Relaxed surfaces of HfPd5Bi2 (I4/mmm)

Miller indices refer to the conventional cell with roughly a = 4.0 Å, c = 20.0 Å. A slab's termination, or an adsorbate's site, needn't be the most stable one. Unless it was free, the lattice is the bulk crystal's, which may come from another functional.

A (001) slab (2 Bi, 1 Hf and 5 Pd atoms), relaxed in RPBE:
8
Lattice="3.9645 0 0 0 3.9645 0 0 0 23.014" pbc="T T F"
Bi 0 0 7.496
Pd 1.982 0 9.474
Pd 0 1.982 9.474
Pd 0 0 11.507
Hf 1.982 1.982 11.507
Pd 1.982 0 13.54
Pd 0 1.982 13.54
Bi 0 0 15.518

A (001) slab with CO added as an adsorbate (4 Bi, 1 C, 2 Hf, 1 O and 10 Pd atoms), relaxed in RPBE with the first 10 atoms held:
18
Lattice="3.9645 3.9645 0 -3.9645 3.9645 0 0 0 23.014" pbc="T T F"
Bi 0 0 6.246
Bi 0 3.964 6.246
Pd 0 1.982 8.224
Pd -1.982 3.964 8.224
Pd 1.982 3.964 8.224
Pd 0 5.947 8.224
Pd 0 0 10.257
Hf -1.982 1.982 10.257
Hf 1.982 1.982 10.257
Pd 0 3.964 10.257
Pd 0 1.982 12.289
Pd -1.983 3.964 12.289
Pd 1.982 3.965 12.288
Pd 0 5.947 12.289
Bi 0 0 14.267
Bi 0 3.964 14.269
C -3.827 3.878 18.811
O 0.156 1 19.152
